Relaxed crystal structures

Ca2CuAlAs2Se (P2/m), relaxed in r2SCAN:
{"group": "P2/m", "cell": {"a": 7.123, "b": 4.092, "c": 10.759, "beta": 104.21}, "sites": [["Se", "1a", 0, 0, 0], ["Se", "1e", 0.5, 0.5, 0], ["Ca", "2m", 0.3989, 0, 0.1678], ["Ca", "2n", 0.8926, 0.5, 0.1652], ["As", "2m", 0.7972, 0, 0.3414], ["As", "2n", 0.2948, 0.5, 0.3418], ["Al", "2m", 0.1575, 0, 0.4232], ["Cu", "2n", 0.6575, 0.5, 0.4159]]}

LiCa2AlAs2Se (P2/m), relaxed in r2SCAN:
{"group": "P2/m", "cell": {"a": 7.314, "b": 4.145, "c": 10.679, "beta": 103.26}, "sites": [["Se", "1a", 0, 0, 0], ["Se", "1e", 0.5, 0.5, 0], ["Ca", "2m", 0.3877, 0, 0.1639], ["Ca", "2n", 0.8878, 0.5, 0.1658], ["As", "2m", 0.7914, 0, 0.3441], ["As", "2n", 0.273, 0.5, 0.3358], ["Al", "2m", 0.1387, 0, 0.4164], ["Li", "2n", 0.6364, 0.5, 0.4148]]}

LiSr2AlAs2Se (P2/m), relaxed in r2SCAN:
{"group": "P2/m", "cell": {"a": 7.549, "b": 4.259, "c": 11.212, "beta": 103.09}, "sites": [["Se", "1a", 0, 0, 0], ["Se", "1e", 0.5, 0.5, 0], ["Sr", "2m", 0.3892, 0, 0.17], ["Sr", "2n", 0.8877, 0.5, 0.1688], ["As", "2m", 0.7966, 0, 0.3532], ["As", "2n", 0.2727, 0.5, 0.345], ["Al", "2m", 0.137, 0, 0.4193], ["Li", "2n", 0.6394, 0.5, 0.419]]}

LiSr3AlAs2Se2 (P2/m), relaxed in r2SCAN:
{"group": "P2/m", "cell": {"a": 7.584, "b": 4.297, "c": 14.776, "beta": 99.74}, "sites": [["Sr", "1a", 0, 0, 0], ["Sr", "1e", 0.5, 0.5, 0], ["Se", "2m", 0.7094, 0, 0.126], ["Se", "2n", 0.2103, 0.5, 0.127], ["Sr", "2m", 0.419, 0, 0.2533], ["Sr", "2n", 0.9201, 0.5, 0.2525], ["As", "2m", 0.1175, 0, 0.3901], ["As", "2n", 0.6379, 0.5, 0.3839], ["Al", "2m", 0.8164, 0, 0.4395], ["Li", "2n", 0.3129, 0.5, 0.4392]]}

LiSr3AlSb2Se2 (P2/m), relaxed in r2SCAN:
{"group": "P2/m", "cell": {"a": 7.857, "b": 4.486, "c": 15.16, "beta": 99.67}, "sites": [["Sr", "1a", 0, 0, 0], ["Sr", "1e", 0.5, 0.5, 0], ["Se", "2m", 0.7066, 0, 0.1196], ["Se", "2n", 0.2053, 0.5, 0.1197], ["Sr", "2m", 0.4094, 0, 0.2379], ["Sr", "2n", 0.913, 0.5, 0.2399], ["Sb", "2m", 0.1188, 0, 0.3829], ["Sb", "2n", 0.6241, 0.5, 0.3763], ["Al", "2m", 0.8091, 0, 0.4357], ["Li", "2n", 0.3095, 0.5, 0.438]]}

NaSr3AlSb2Se2 (P2/m), relaxed in r2SCAN:
{"group": "P2/m", "cell": {"a": 8.124, "b": 4.55, "c": 15.204, "beta": 100.84}, "sites": [["Sr", "1a", 0, 0, 0], ["Sr", "1e", 0.5, 0.5, 0], ["Se", "2m", 0.7089, 0, 0.1162], ["Se", "2n", 0.2082, 0.5, 0.1186], ["Sr", "2m", 0.4157, 0, 0.2338], ["Sr", "2n", 0.9184, 0.5, 0.2347], ["Sb", "2m", 0.1077, 0, 0.3803], ["Sb", "2n", 0.6423, 0.5, 0.3656], ["Al", "2m", 0.815, 0, 0.4349], ["Na", "2n", 0.3245, 0.5, 0.4349]]}

LiBa3AlSb2Se2 (P2/m), relaxed in r2SCAN:
{"group": "P2/m", "cell": {"a": 8.161, "b": 4.633, "c": 15.975, "beta": 99.53}, "sites": [["Ba", "1a", 0, 0, 0], ["Ba", "1e", 0.5, 0.5, 0], ["Se", "2m", 0.7075, 0, 0.1226], ["Se", "2n", 0.2078, 0.5, 0.1224], ["Ba", "2m", 0.4134, 0, 0.2446], ["Ba", "2n", 0.9161, 0.5, 0.2447], ["Sb", "2m", 0.1188, 0, 0.3907], ["Sb", "2n", 0.6315, 0.5, 0.3836], ["Al", "2m", 0.8129, 0, 0.4374], ["Li", "2n", 0.3098, 0.5, 0.4395]]}

LiSr2AlSb2Se (P2/m), relaxed in r2SCAN:
{"group": "P2/m", "cell": {"a": 7.909, "b": 4.498, "c": 11.654, "beta": 103.42}, "sites": [["Se", "1a", 0, 0, 0], ["Se", "1e", 0.5, 0.5, 0], ["Sr", "2m", 0.3872, 0, 0.1559], ["Sr", "2n", 0.8866, 0.5, 0.1575], ["Sb", "2m", 0.7911, 0, 0.3455], ["Sb", "2n", 0.2793, 0.5, 0.3375], ["Al", "2m", 0.1403, 0, 0.4154], ["Li", "2n", 0.6421, 0.5, 0.4175]]}

LiSr3AlSb2Se2 (P2/m), relaxed in r2SCANh:
{"group": "P2/m", "cell": {"a": 7.851, "b": 4.479, "c": 15.149, "beta": 99.69}, "sites": [["Sr", "1a", 0, 0, 0], ["Sr", "1e", 0.5, 0.5, 0], ["Se", "2m", 0.7067, 0, 0.1196], ["Se", "2n", 0.2055, 0.5, 0.1198], ["Sr", "2m", 0.4098, 0, 0.2381], ["Sr", "2n", 0.9132, 0.5, 0.24], ["Sb", "2m", 0.1187, 0, 0.3831], ["Sb", "2n", 0.625, 0.5, 0.3764], ["Al", "2m", 0.8097, 0, 0.4359], ["Li", "2n", 0.3101, 0.5, 0.4378]]}

LiSr3AlSb2Se2 (P21/c), relaxed in r2SCAN:
{"group": "P2_1/c", "cell": {"a": 15.158, "b": 9.065, "c": 7.809, "beta": 100.01}, "sites": [["Sr", "4e", 0.0009, 0.8749, 0.2488], ["Se", "4e", 0.12, 0.8776, 0.9555], ["Se", "4e", 0.1191, 0.373, 0.9582], ["Sr", "4e", 0.2377, 0.8766, 0.659], ["Sr", "4e", 0.2398, 0.3722, 0.669], ["Sb", "4e", 0.3765, 0.8712, 0.3682], ["Sb", "4e", 0.3824, 0.3823, 0.3891], ["Al", "4e", 0.4359, 0.867, 0.0609], ["Li", "4e", 0.4371, 0.381, 0.0667]]}

LiSr3AlSb2Se2 (P2/m), relaxed in r2SCAN:
{"group": "P2/m", "cell": {"a": 7.859, "b": 4.486, "c": 30.008, "beta": 95.26}, "sites": [["Sr", "1a", 0, 0, 0], ["Sr", "1e", 0.5, 0.5, 0], ["Sr", "1g", 0.5, 0, 0.5], ["Sr", "1f", 0, 0.5, 0.5], ["Se", "2m", 0.3538, 0, 0.0599], ["Se", "2n", 0.8538, 0.5, 0.0597], ["Sr", "2m", 0.7083, 0, 0.1194], ["Sr", "2n", 0.2068, 0.5, 0.1198], ["Se", "2m", 0.0607, 0, 0.1795], ["Se", "2n", 0.562, 0.5, 0.1794], ["Sr", "2m", 0.4169, 0, 0.2386], ["Sr", "2n", 0.9143, 0.5, 0.2396], ["Sb", "2m", 0.7799, 0, 0.311], ["Sb", "2n", 0.2712, 0.5, 0.3078], ["Al", "2m", 0.1157, 0, 0.3376], ["Li", "2n", 0.6167, 0.5, 0.3385], ["Al", "2m", 0.8006, 0, 0.4017], ["Li", "2n", 0.2981, 0.5, 0.4008], ["Sb", "2m", 0.1356, 0, 0.4284], ["Sb", "2n", 0.6444, 0.5, 0.4314]]}
